Relaxed structures: Cr(110) on Sc2O3(110) (bixbyite structure)

The metal film is strained to fit the substrate, and the learned potential PET-MAD placed it. DFT then relaxed the substrate's upper half and the film's two nearest planes, with the rest of the film rigid.

The substrate's slab alone (48 O and 32 Sc atoms), relaxed in r2SCAN+rVV10:
80
Lattice="-2.8328 8.0123 0 -8.4983 0 0 0 0 31.6329" pbc="T T F"
O -3.142 1.201 5.5
O -3.72 6.732 5.508
Sc -7.443 5.086 5.617
O -8.065 7.026 5.58
O -6.386 3.327 5.669
Sc -4.467 2.662 5.794
O -9.337 4.728 5.83
Sc -10.151 6.725 5.796
O -7.642 0.672 5.874
Sc -1.221 0.722 5.96
O -3.653 3.979 7
Sc -6.903 7.855 7.01
Sc -7.137 2.012 7.245
O -6.36 5.746 7.156
O -9.188 2.316 7.304
Sc -4.261 5.977 7.326
O -5.024 1.665 7.42
Sc -1.625 4.112 7.621
O -2.196 6.198 7.683
O -4.843 7.965 7.674
O -7.681 0.731 8.933
Sc -4.477 3.147 8.887
O -7.677 7.304 8.915
O -6.605 3.238 8.996
Sc -1.202 1.279 9.107
Sc -6.884 5.287 9.134
O -8.908 4.862 9.195
O -2.437 3.002 9.269
O -4.722 5.174 9.267
Sc -9.705 6.878 9.362
O -2.162 0.096 10.507
Sc -6.889 1.864 10.559
O -4.737 2.042 10.587
Sc -1.422 4.009 10.836
O -2.42 5.863 10.77
Sc -7.082 8.01 10.808
O -8.91 2.149 10.91
O -6.601 5.97 11.083
Sc -4.452 6.153 11.085
O -9.168 7.912 11.157
Sc -1.623 1.147 12.319
O -6.604 2.821 12.402
O -8.908 4.99 12.41
O -2.429 3.139 12.473
Sc -4.459 2.721 12.59
Sc -10.119 6.715 12.57
O -3.655 0.722 12.72
O -4.739 4.774 12.662
O -3.655 7.283 12.732
Sc -6.884 4.873 12.848
O -0.678 1.776 14.045
O -9.3 7.995 13.977
Sc -9.713 3.85 14.051
Sc -7.085 2.002 14.259
Sc -4.259 6.008 14.293
O -6.333 6.34 14.259
O -2.172 5.66 14.366
Sc -4.47 0.152 14.513
O -5.008 2.231 14.574
O -7.677 4.009 14.651
Sc -10.15 7.106 15.805
O -2.044 3.248 15.867
O -4.857 4.715 15.919
O -3.761 7.242 15.9
O -7.569 1.198 16.133
Sc -1.217 1.267 16.063
Sc -6.862 5.294 16.142
O -3.283 0.88 16.156
O -8.081 7.011 16.218
Sc -4.114 2.84 16.459
O -7.792 4.085 17.477
Sc -4.012 5.781 17.463
O -10.416 5.99 17.459
Sc -1.465 3.984 17.646
Sc -7.094 7.987 17.61
O -5.344 1.708 17.816
Sc -7.347 2.216 17.805
O -5.894 6.429 17.837
O -0.845 1.958 17.983
O -3.442 3.921 18.064

The strained film alone (48 Cr atoms), relaxed in r2SCAN+rVV10:
48
Lattice="-2.8328 8.0123 0 -8.4983 0 0 0 0 31.6329" pbc="T T F"
Cr -2.798 0.907 20.25
Cr -7.519 2.242 20.25
Cr -3.742 3.578 20.25
Cr -8.463 4.913 20.25
Cr -4.686 6.249 20.25
Cr -9.407 7.584 20.25
Cr -0.437 0.239 20.25
Cr -5.158 1.575 20.25
Cr -1.381 2.91 20.25
Cr -6.103 4.245 20.25
Cr -2.325 5.581 20.25
Cr -7.047 6.916 20.25
Cr -4.686 0.239 22.364
Cr -7.047 0.907 22.364
Cr -0.909 1.574 22.364
Cr -3.27 2.242 22.364
Cr -5.63 2.91 22.364
Cr -7.991 3.578 22.364
Cr -1.853 4.245 22.364
Cr -4.214 4.913 22.364
Cr -6.575 5.581 22.364
Cr -8.935 6.248 22.364
Cr -2.798 6.916 22.364
Cr -5.158 7.584 22.364
Cr -0.437 0.239 24.481
Cr -2.798 0.907 24.481
Cr -5.158 1.574 24.481
Cr -7.519 2.242 24.481
Cr -1.381 2.91 24.481
Cr -3.742 3.578 24.481
Cr -6.102 4.245 24.481
Cr -8.463 4.913 24.481
Cr -2.325 5.581 24.481
Cr -4.686 6.248 24.481
Cr -7.047 6.916 24.481
Cr -9.407 7.584 24.481
Cr -4.686 0.239 26.563
Cr -7.047 0.907 26.563
Cr -0.909 1.575 26.563
Cr -3.27 2.242 26.563
Cr -5.63 2.91 26.563
Cr -7.991 3.578 26.563
Cr -1.853 4.245 26.563
Cr -4.214 4.913 26.563
Cr -6.575 5.581 26.563
Cr -8.935 6.248 26.563
Cr -2.798 6.916 26.563
Cr -5.158 7.584 26.563
